Relaxed surfaces of Sc7In3S12 (P21/m)

Miller indices refer to the conventional cell with roughly a = 6.4 Å, b = 11.1 Å, c = 13.9 Å, beta = 98.9°. A slab's termination, or an adsorbate's site, needn't be the most stable one. Unless it was free, the lattice is the bulk crystal's, which may come from another functional.

A (001) slab (6 In, 24 S and 14 Sc atoms), relaxed in r2SCAN+rVV10:
44
Lattice="6.3858 0 0 0 11.0924 0 0 0 27.612" pbc="T T F"
In 3.778 0.927 7.523
In 3.778 4.62 7.523
In 3.8 8.319 7.513
S 2.639 2.773 9.337
S 5.801 0.923 9.408
S 5.801 4.624 9.408
S 2.639 6.471 9.362
S 5.802 8.319 9.381
S 2.639 10.168 9.362
Sc 1.533 0.915 10.826
Sc 4.762 2.773 10.831
Sc 1.533 4.631 10.826
Sc 4.757 6.47 10.833
Sc 1.546 8.319 10.818
Sc 4.757 10.168 10.833
S 3.635 0.97 12.281
S 0.558 2.773 12.267
S 3.635 4.576 12.281
S 0.489 6.523 12.273
S 3.726 8.319 12.287
S 0.489 10.116 12.273
Sc 2.64 2.773 13.8
Sc 5.794 8.319 13.812
S 1.56 0.977 15.339
S 4.709 2.773 15.325
S 1.56 4.569 15.339
S 4.799 6.516 15.331
S 1.491 8.319 15.345
S 4.799 10.123 15.331
Sc 3.677 0.924 16.779
Sc 0.503 2.773 16.794
Sc 3.677 4.622 16.779
Sc 0.515 6.461 16.786
Sc 3.673 8.319 16.781
Sc 0.515 10.177 16.786
S 2.633 2.773 18.231
S 2.633 6.469 18.204
S 2.633 10.17 18.204
S 5.795 0.925 18.25
S 5.795 4.622 18.25
S 5.795 8.319 18.275
In 4.634 2.773 20.099
In 4.656 6.473 20.089
In 4.656 10.166 20.089

A (13-3) slab (24 In, 96 S and 56 Sc atoms), relaxed in r2SCAN+rVV10 with the first 88 atoms held:
176
Lattice="17.8141 0 0 8.5749 20.1168 0 0 0 23.8911" pbc="T T F"
S 10.191 1.575 10.174
S 8.597 4.93 10.218
S 7.109 8.282 10.172
S 5.541 11.645 10.198
S 21.824 14.98 10.188
S 20.278 18.349 10.202
Sc 12.574 0.659 10.335
Sc 11.037 3.978 10.334
In 5.85 5.739 10.316
Sc 9.492 7.368 10.34
Sc 7.947 10.688 10.321
In 20.582 12.466 10.332
Sc 6.416 14.07 10.338
Sc 22.685 17.403 10.333
In 17.51 19.148 10.323
S 11.869 6.394 10.428
S 7.242 16.487 10.441
S 13.463 3.049 10.514
S 10.337 9.828 10.512
S 8.846 13.075 10.495
S 23.547 19.875 10.495
Sc 15.901 2.155 10.574
Sc 11.266 12.238 10.596
S 18.321 1.317 10.674
S 16.829 4.564 10.657
S 15.298 7.999 10.741
S 13.703 11.343 10.656
S 12.194 14.634 10.674
S 10.685 18.022 10.729
Sc 2.936 0.323 10.832
In 6.584 1.927 10.838
Sc 19.22 3.704 10.848
Sc 17.674 7.025 10.829
Sc 16.129 10.414 10.835
Sc 14.593 13.733 10.834
In 18.231 15.361 10.847
Sc 13.057 17.106 10.836
In 21.317 8.653 10.853
S 3.811 2.748 10.971
S 20.057 6.111 10.998
S 18.569 9.463 10.952
S 16.975 12.817 10.996
S 15.463 16.16 10.968
S 13.917 19.53 10.982
S 12.472 0.587 12.909
S 10.926 3.957 12.923
S 9.413 7.3 12.895
S 7.82 10.654 12.939
S 6.332 14.006 12.893
S 22.578 17.369 12.92
In 8.158 4.756 13.045
In 5.072 11.464 13.038
Sc 7.169 16.413 13.043
Sc 13.332 3.011 13.055
Sc 11.796 6.384 13.057
Sc 10.26 9.702 13.056
S 11.091 12.118 13.15
Sc 8.715 13.092 13.062
In 19.805 18.19 13.053
Sc 23.453 19.794 13.059
S 15.704 2.094 13.163
S 14.195 5.483 13.217
S 12.686 8.774 13.235
S 9.56 15.552 13.234
S 8.068 18.799 13.217
Sc 15.123 7.879 13.295
Sc 10.488 17.962 13.317
S 2.842 0.241 13.396
S 17.543 7.042 13.396
S 16.051 10.289 13.379
S 12.925 17.067 13.377
S 19.147 3.63 13.45
S 14.52 13.723 13.463
In 8.879 0.969 13.568
Sc 3.704 2.714 13.558
Sc 19.973 6.047 13.553
In 5.807 7.651 13.559
Sc 18.442 9.428 13.57
Sc 16.897 12.749 13.551
In 20.539 14.377 13.575
Sc 15.352 16.139 13.557
Sc 13.815 19.457 13.556
S 6.111 1.768 13.69
S 4.565 5.137 13.704
S 20.848 8.472 13.693
S 19.28 11.835 13.719
S 17.792 15.187 13.673
S 16.198 18.541 13.717
S 8.262 2.664 6.807
S 5.077 9.359 6.945
S 19.862 16.102 6.866
S 6.386 6 7.499
S 21.111 12.68 7.523
In 18.527 13.904 7.544
In 6.842 0.575 7.599
S 14.524 5.704 7.645
In 3.78 7.145 7.619
S 13.063 8.881 7.645
S 9.9 15.783 7.641
S 8.464 18.931 7.628
S 17.976 19.375 7.56
S 12.632 0.616 7.712
Sc 10.368 1.611 7.706
Sc 8.672 4.943 7.72
S 9.674 7.31 7.7
Sc 7.264 8.41 7.701
Sc 5.677 11.651 7.707
S 6.541 14.195 7.705
Sc 21.952 15.048 7.72
Sc 20.345 18.42 7.716
S 11.158 4.166 7.792
S 8.016 10.796 7.815
S 22.899 17.451 7.794
In 4.073 2.975 8.045
Sc 12.187 6.551 7.988
In 15.769 16.289 8.023
Sc 7.56 16.625 7.986
S 16.07 2.265 8.065
In 18.853 9.655 8.068
S 11.453 12.291 8.075
S 2.941 0.379 8.244
Sc 0.526 1.236 8.225
S 19.224 3.67 8.198
Sc 16.79 4.644 8.205
S 17.688 7.056 8.238
S 16.165 10.41 8.242
Sc 13.726 11.299 8.205
S 14.564 13.763 8.193
Sc 12.154 14.681 8.226
S 13.099 17.082 8.241
Sc 10.723 18.06 8.231
Sc 15.319 7.996 8.259
S 13.29 3.035 15.65
S 10.224 9.707 15.649
Sc 11.07 12.12 15.633
S 23.448 19.738 15.647
Sc 15.666 2.056 15.66
Sc 14.235 5.436 15.665
S 11.825 6.354 15.698
Sc 12.663 8.818 15.686
S 8.701 13.06 15.653
Sc 9.598 15.472 15.686
S 7.164 16.447 15.693
Sc 8.049 18.881 15.666
S 14.936 7.826 15.816
In 7.536 10.462 15.823
In 22.316 17.142 15.846
S 10.319 17.852 15.827
Sc 18.829 3.492 15.905
In 10.619 3.828 15.869
Sc 14.202 13.566 15.903
S 3.49 2.665 16.097
S 18.373 9.321 16.076
S 15.231 15.951 16.099
Sc 6.044 1.697 16.175
S 16.489 4.333 16.25
Sc 4.437 5.069 16.171
S 19.848 5.922 16.186
Sc 20.712 8.466 16.184
S 13.326 11.236 16.246
Sc 19.125 11.706 16.19
S 16.715 12.807 16.191
S 11.865 14.413 16.246
Sc 17.717 15.174 16.171
Sc 16.021 18.506 16.185
S 13.757 19.5 16.179
S 8.413 0.742 16.331
S 17.925 1.186 16.263
In 7.862 6.212 16.347
In 22.609 12.972 16.272
In 19.547 19.541 16.292
S 5.278 7.437 16.368
S 20.003 14.117 16.392
S 21.312 10.758 16.946
S 6.527 4.015 17.025
S 18.127 17.452 17.085

A (101) slab (12 In, 48 S and 28 Sc atoms), relaxed in r2SCAN+rVV10:
88
Lattice="11.0924 0 0 0 16.2103 0 0 0 23.7959" pbc="T T F"
S 6.455 1.056 7.399
S 10.184 1.056 7.399
S 2.773 1.139 7.503
S 6.582 10.142 7.615
S 10.057 10.142 7.615
Sc 0.97 15.648 7.82
Sc 4.576 15.648 7.82
Sc 8.319 15.682 7.837
S 6.547 13.787 7.856
S 10.092 13.787 7.856
S 2.773 13.906 7.851
In 0.945 4.416 7.968
In 4.602 4.416 7.968
In 8.319 4.375 8.022
S 2.773 6.74 8.026
S 2.773 10.195 8.016
S 6.456 6.682 8.077
S 10.183 6.682 8.077
Sc 8.319 11.946 8.083
Sc 8.319 8.479 8.193
Sc 0.883 8.591 8.17
Sc 4.663 8.591 8.17
In 6.452 1.818 10.026
In 10.187 1.818 10.026
In 2.773 1.814 10.149
S 0.902 15.78 10.315
S 4.644 15.78 10.315
S 8.319 15.794 10.329
Sc 2.773 13.976 10.363
Sc 6.458 13.957 10.443
Sc 10.181 13.957 10.443
Sc 2.773 10.373 10.53
S 8.319 12.179 10.539
Sc 2.773 6.695 10.641
S 0.948 8.529 10.616
S 4.598 8.529 10.616
S 0.956 12.183 10.565
S 4.591 12.183 10.565
Sc 6.478 6.65 10.683
Sc 10.161 6.65 10.683
S 8.319 8.471 10.671
S 0.946 4.936 10.783
S 4.6 4.936 10.783
S 8.319 4.9 10.771
S 2.773 14.041 13.025
S 6.492 14.005 13.013
S 10.147 14.005 13.013
S 2.773 10.47 13.125
Sc 0.932 12.291 13.113
Sc 4.614 12.291 13.113
S 6.502 6.758 13.231
S 10.137 6.758 13.231
S 6.495 10.412 13.18
S 10.144 10.412 13.18
Sc 8.319 12.246 13.155
S 2.773 6.762 13.257
Sc 8.319 8.568 13.266
Sc 0.912 4.984 13.353
Sc 4.635 4.984 13.353
Sc 8.319 4.965 13.433
S 2.773 3.147 13.467
S 6.448 3.162 13.481
S 10.191 3.162 13.481
In 8.319 0.917 13.647
In 0.906 0.913 13.769
In 4.641 0.913 13.769
Sc 6.429 10.35 15.626
Sc 10.21 10.35 15.626
Sc 2.773 10.462 15.603
Sc 2.773 6.995 15.713
S 0.909 12.259 15.719
S 4.637 12.259 15.719
S 8.319 8.746 15.78
S 8.319 12.201 15.77
In 6.491 14.526 15.828
In 10.148 14.526 15.828
In 2.773 14.566 15.774
S 8.319 5.035 15.945
S 1.001 5.155 15.94
S 4.545 5.155 15.94
Sc 2.773 3.259 15.959
Sc 6.516 3.293 15.976
Sc 10.123 3.293 15.976
S 1.035 8.799 16.18
S 4.511 8.799 16.18
S 8.319 1.592 16.293
S 0.909 1.674 16.397
S 4.637 1.674 16.397

A (110) slab (12 In, 48 S and 28 Sc atoms), relaxed in r2SCAN+rVV10 with the first 31 atoms held:
88
Lattice="12.7992 0 0 1.082 13.8971 0 0 0 25.679" pbc="T T F"
S 12.809 3.637 10.92
S 6.421 3.678 10.904
In 8.577 5.553 11.129
In 2.144 6.597 11.33
S 10.704 8.54 11.536
S 4.296 8.505 11.554
Sc 6.437 9.949 11.732
Sc 12.825 9.952 11.753
S 2.15 11.394 11.873
S 8.528 11.39 11.903
S 5.383 0.531 12.295
S 11.773 0.513 12.309
Sc 1.092 1.946 12.535
Sc 7.482 1.95 12.566
S 3.211 3.362 12.746
S 9.626 3.396 12.731
In 11.79 5.309 12.933
In 5.332 6.343 13.177
S 1.112 8.29 13.365
S 7.496 8.255 13.379
Sc 9.641 9.702 13.544
Sc 3.232 9.706 13.576
S 5.35 11.139 13.801
S 11.74 11.12 13.815
S 2.173 0.258 14.237
S 8.595 0.262 14.207
Sc 4.297 1.7 14.358
Sc 10.685 1.703 14.379
S 6.418 3.112 14.575
S 12.826 3.147 14.557
In 2.179 5.054 14.78
S 4.404 9.217 7.765
S 10.802 9.165 7.798
In 9.007 6.214 7.882
In 2.461 5.892 8.215
Sc 6.445 10.443 8.329
Sc 12.802 10.466 8.322
S 1.998 11.876 8.275
S 8.425 11.857 8.301
S 3.155 3.463 8.637
S 5.507 1 8.735
S 11.879 1.005 8.713
S 9.494 3.732 8.887
Sc 1.061 2.343 9.143
Sc 7.462 2.375 9.152
In 5.271 7.147 9.17
In 11.667 7.157 9.364
S 1.102 8.749 9.684
S 7.494 8.692 9.681
Sc 9.635 10.238 9.846
Sc 3.228 10.308 9.787
S 5.378 11.667 10.141
S 11.76 11.686 10.131
Sc 1.09 13.153 10.322
Sc 7.513 13.157 10.309
S 2.15 0.697 10.553
S 8.553 0.715 10.551
Sc 4.293 2.213 10.648
Sc 10.699 2.175 10.647
S 10.694 7.941 15.129
S 4.334 7.969 15.132
In 8.509 6.143 15.211
Sc 6.427 9.433 15.52
S 8.584 10.91 15.546
Sc 12.846 9.34 15.563
S 2.174 10.882 15.567
Sc 10.706 12.373 15.848
Sc 4.296 12.366 15.855
S 6.423 13.878 15.974
S 12.828 13.895 15.957
Sc 1.098 1.397 16.345
Sc 7.493 1.454 16.286
S 3.201 2.961 16.384
S 9.626 2.957 16.364
In 5.588 4.679 16.838
Sc 9.642 9.193 16.936
In 11.85 4.72 17.013
Sc 3.193 9.127 16.957
S 1.209 7.815 17.113
S 7.625 7.845 17.134
S 5.177 10.567 17.397
S 11.602 10.589 17.396
Sc 4.311 1.265 17.765
Sc 10.677 1.269 17.76
S 3.411 13.7 17.836
S 9.795 13.699 17.802
S 6.318 2.531 18.285
S 12.711 2.51 18.302

A (100) slab (12 In, 48 S and 28 Sc atoms), relaxed in r2SCAN+rVV10 with the first 38 atoms held:
88
Lattice="11.0924 0 0 0 13.9391 0 0 0 29.278" pbc="T T F"
S 8.319 13.893 12.188
S 0.974 13.874 12.256
S 4.572 13.874 12.256
S 2.773 7.787 12.382
S 6.473 7.819 12.385
S 10.166 7.819 12.385
Sc 2.773 12.191 13.077
In 8.319 5.744 13.202
In 0.92 5.751 13.177
In 4.626 5.751 13.177
S 2.773 2.634 13.76
S 6.469 2.607 13.758
S 10.169 2.607 13.758
S 0.97 10.533 13.831
S 4.576 10.533 13.831
S 8.319 10.527 13.92
Sc 0.923 1.031 14.565
Sc 4.623 1.031 14.565
Sc 8.319 1.035 14.56
Sc 2.773 8.93 14.718
Sc 6.469 8.934 14.713
Sc 10.17 8.934 14.713
S 2.773 13.377 15.358
S 6.516 13.371 15.447
S 10.123 13.371 15.447
S 8.319 7.331 15.518
S 0.923 7.358 15.52
S 4.623 7.358 15.52
In 2.773 4.221 16.076
In 6.466 4.215 16.101
In 10.173 4.215 16.101
Sc 8.319 11.714 16.201
S 0.927 2.146 16.893
S 4.619 2.146 16.893
S 8.319 2.178 16.896
S 6.52 10.031 17.022
S 10.119 10.031 17.022
S 2.773 10.011 17.09
S 6.455 3.233 7.31
S 10.184 3.233 7.31
S 2.773 3.338 7.342
Sc 0.976 1.945 8.359
Sc 4.57 1.945 8.359
Sc 8.319 1.988 8.363
S 2.773 0.376 9.125
S 6.545 0.259 9.159
S 10.094 0.259 9.159
In 6.465 5.023 9.261
In 10.174 5.023 9.261
In 2.773 5.051 9.34
Sc 8.319 12.613 10.092
S 6.573 10.753 10.463
S 10.066 10.753 10.463
S 0.906 3.141 10.561
S 4.64 3.141 10.561
S 8.319 3.152 10.577
S 2.773 10.946 10.827
Sc 2.773 1.508 11.373
Sc 6.443 1.525 11.427
Sc 10.196 1.525 11.427
Sc 0.891 9.547 11.598
Sc 4.655 9.547 11.598
Sc 8.319 9.491 11.659
Sc 2.773 0.474 17.619
Sc 6.437 0.418 17.68
Sc 10.201 0.418 17.68
Sc 0.896 8.44 17.851
Sc 4.65 8.44 17.851
Sc 8.319 8.458 17.905
S 8.319 12.958 18.451
S 2.773 6.813 18.701
S 6.453 6.825 18.717
S 10.186 6.825 18.717
S 1.027 13.152 18.815
S 4.519 13.152 18.815
Sc 2.773 11.291 19.186
In 8.319 4.914 19.938
In 0.919 4.942 20.017
In 4.627 4.942 20.017
S 0.999 9.706 20.119
S 4.547 9.706 20.119
S 8.319 9.589 20.153
Sc 2.773 7.977 20.915
Sc 6.522 8.02 20.919
Sc 10.116 8.02 20.919
S 8.319 6.627 21.936
S 0.909 6.732 21.968
S 4.638 6.732 21.968

A (010) slab (6 In, 24 S and 14 Sc atoms), relaxed in r2SCAN+rVV10 with the first 14 atoms held:
44
Lattice="6.3858 0 0 2.1686 13.7694 0 0 0 24.1611" pbc="T T F"
S 5.808 1.528 11.111
S 5.901 12.242 11.107
Sc 3.704 2.978 11.165
S 1.585 4.401 11.158
In 5.907 6.353 11.161
S 3.753 9.336 11.154
Sc 8.012 10.799 11.158
Sc 0.543 2.97 13.003
S 4.802 4.434 13.007
In 2.648 7.416 13
S 6.969 9.368 13.004
Sc 4.85 10.791 12.996
S 2.653 1.527 13.055
S 2.746 12.242 13.05
S 1.648 4.106 7.199
S 3.645 9.403 7.384
S 5.667 1.519 7.483
In 6.63 6.308 7.474
S 6.039 12.19 7.479
Sc 3.717 2.954 7.712
Sc 8.017 10.761 7.733
In 2.806 7.555 9.105
Sc 0.53 2.935 9.221
Sc 4.837 10.789 9.196
S 4.844 4.494 9.251
S 6.937 9.299 9.344
S 2.695 12.269 9.324
Sc 6.955 13.753 9.281
S 2.674 1.491 9.355
S 5.859 1.5 14.837
S 1.617 4.47 14.817
S 5.88 12.278 14.806
Sc 1.599 0.016 14.881
S 3.71 9.275 14.91
Sc 8.024 10.834 14.941
Sc 3.717 2.981 14.965
In 5.749 6.214 15.056
Sc 0.538 3.008 16.428
Sc 4.837 10.816 16.449
S 2.515 1.579 16.682
In 1.925 7.461 16.687
S 2.888 12.251 16.678
S 4.909 4.366 16.777
S 6.907 9.664 16.962

A (13-3) slab (24 In, 96 S and 56 Sc atoms), relaxed in r2SCAN+rVV10 with the first 44 atoms held:
176
Lattice="17.8141 0 0 8.5749 20.1168 0 0 0 26.2854" pbc="T T F"
S 11.694 6.311 12.745
S 8.636 13.024 12.732
S 23.369 19.73 12.73
S 13.225 2.976 12.756
S 10.149 9.681 12.76
S 7.043 16.378 12.776
Sc 15.631 2.02 12.879
In 10.452 3.797 12.89
Sc 14.1 5.401 12.896
Sc 12.555 8.735 12.891
In 7.38 10.48 12.881
Sc 11.019 12.108 12.893
Sc 9.482 15.427 12.892
In 22.109 17.188 12.874
Sc 25.751 18.816 12.898
S 14.927 7.819 12.999
S 10.314 17.842 12.986
S 18.022 1.16 13.07
S 16.53 4.407 13.053
S 13.417 11.207 13.053
Sc 14.346 13.603 13.132
S 11.909 14.498 13.072
S 3.573 2.675 13.214
Sc 18.95 3.569 13.154
S 19.879 5.966 13.232
S 16.766 12.766 13.232
S 15.274 16.013 13.215
S 18.369 9.354 13.287
S 13.743 19.447 13.299
Sc 5.999 1.746 13.393
Sc 4.463 5.065 13.392
In 8.102 6.693 13.405
Sc 20.741 8.438 13.394
Sc 19.196 11.771 13.39
In 22.844 13.375 13.396
Sc 17.665 15.153 13.406
Sc 16.119 18.473 13.387
In 19.762 20.102 13.411
S 8.439 0.795 13.51
S 5.333 7.492 13.526
S 21.602 10.861 13.54
S 20.071 14.196 13.529
S 6.846 4.149 13.554
S 18.502 17.559 13.556
S 0.64 1.43 7.479
S 16.999 4.577 7.467
S 23.742 20.009 7.549
Sc 13.034 0.857 7.559
S 13.692 3.104 7.571
In 17.722 15.159 7.671
S 10.815 18.04 7.845
Sc 16.135 2.27 7.947
S 15.379 8.071 7.85
In 6.488 2.21 8.039
In 21.338 8.635 8.019
Sc 2.827 0.367 8.142
S 3.804 2.735 8.083
Sc 19.262 3.72 8.074
S 20.051 6.138 8.09
Sc 17.623 6.923 8.141
S 18.663 9.316 8.09
Sc 16.444 10.293 8.13
S 16.759 12.667 8.063
S 15.213 16.112 8.057
Sc 13.199 17.416 8.128
S 13.901 19.735 8.105
S 9.642 7.409 9.434
S 6.658 14.041 9.354
S 12.477 0.609 9.841
In 8.291 5.167 9.894
In 5.229 11.899 9.955
Sc 13.275 3.075 10.148
S 10.858 3.993 10.142
Sc 23.445 19.653 10.126
S 7.772 10.649 10.167
S 11.023 12.04 10.241
S 22.575 17.309 10.153
S 14.137 5.506 10.275
Sc 11.731 6.379 10.293
S 12.669 8.781 10.344
Sc 10.178 9.728 10.294
Sc 8.756 13.02 10.279
S 9.559 15.537 10.35
Sc 7.054 16.32 10.295
S 8.027 18.711 10.283
S 15.692 2.073 10.353
Sc 15.075 7.89 10.374
Sc 10.459 17.911 10.369
S 12.934 17.145 10.545
S 2.821 0.262 10.592
In 8.907 1.046 10.636
S 19.158 3.645 10.55
S 17.54 6.994 10.59
In 5.879 7.64 10.608
S 16.091 10.25 10.55
Sc 16.792 12.749 10.601
In 20.544 14.228 10.59
Sc 15.282 16.023 10.581
In 19.014 17.757 10.622
Sc 3.73 2.76 10.673
Sc 20.02 6.06 10.684
Sc 18.511 9.405 10.725
S 14.477 13.687 10.681
S 17.769 15.186 10.714
Sc 13.836 19.534 10.739
S 6.135 1.811 10.824
S 4.586 5.155 10.82
S 20.896 8.475 10.827
S 16.222 18.553 10.841
S 19.24 11.819 10.857
S 14.056 5.353 15.429
S 25.649 18.736 15.444
S 12.4 8.698 15.459
S 10.896 12.018 15.465
S 9.346 15.362 15.462
Sc 10.221 17.755 15.546
S 15.527 1.987 15.571
S 18.819 3.486 15.605
Sc 14.785 7.767 15.56
Sc 13.276 11.112 15.601
Sc 11.751 14.413 15.612
In 24.389 16.127 15.649
S 2.548 0.028 15.741
Sc 18.014 1.15 15.704
In 12.752 2.944 15.695
Sc 16.504 4.424 15.685
S 17.205 6.922 15.735
In 9.603 9.533 15.678
S 15.756 10.178 15.695
S 14.138 13.527 15.735
S 12.661 16.911 15.694
In 22.857 19.533 15.663
S 5.923 1.636 15.936
S 20.627 8.392 15.942
Sc 18.221 9.282 15.912
S 17.604 15.099 15.933
Sc 13.598 19.379 15.916
Sc 8.428 0.853 15.991
Sc 6.725 4.152 16.007
S 4.459 5.133 16.045
Sc 5.303 7.445 15.991
Sc 21.565 10.794 15.992
S 19.159 11.667 16.011
S 16.03 18.578 16.002
S 7.71 6.524 16.119
S 22.438 13.179 16.144
Sc 20.021 14.097 16.138
S 19.296 19.981 16.133
Sc 18.425 17.636 16.159
In 10.253 5.274 16.33
In 7.19 12.006 16.391
S 20.819 16.563 16.444
S 8.824 3.131 16.932
S 5.84 9.763 16.852
Sc 15.673 10.249 18.145
Sc 12.654 16.805 18.144
S 18.083 1.06 18.228
S 16.537 4.506 18.223
Sc 16.852 6.879 18.155
S 14.633 7.856 18.196
S 13.245 11.034 18.196
Sc 14.034 13.453 18.211
S 11.678 14.437 18.202
In 8.994 14.962 18.247
S 10.155 17.554 18.18
Sc 10.858 19.873 18.158
In 11.958 8.538 18.267
Sc 17.161 14.903 18.338
S 17.917 9.101 18.435
S 13.241 19.249 18.44
In 15.574 2.014 18.615
S 19.604 14.068 18.714
Sc 20.262 16.316 18.726
S 18.129 17.28 18.736
S 16.297 12.596 18.818
S 14.842 15.743 18.806
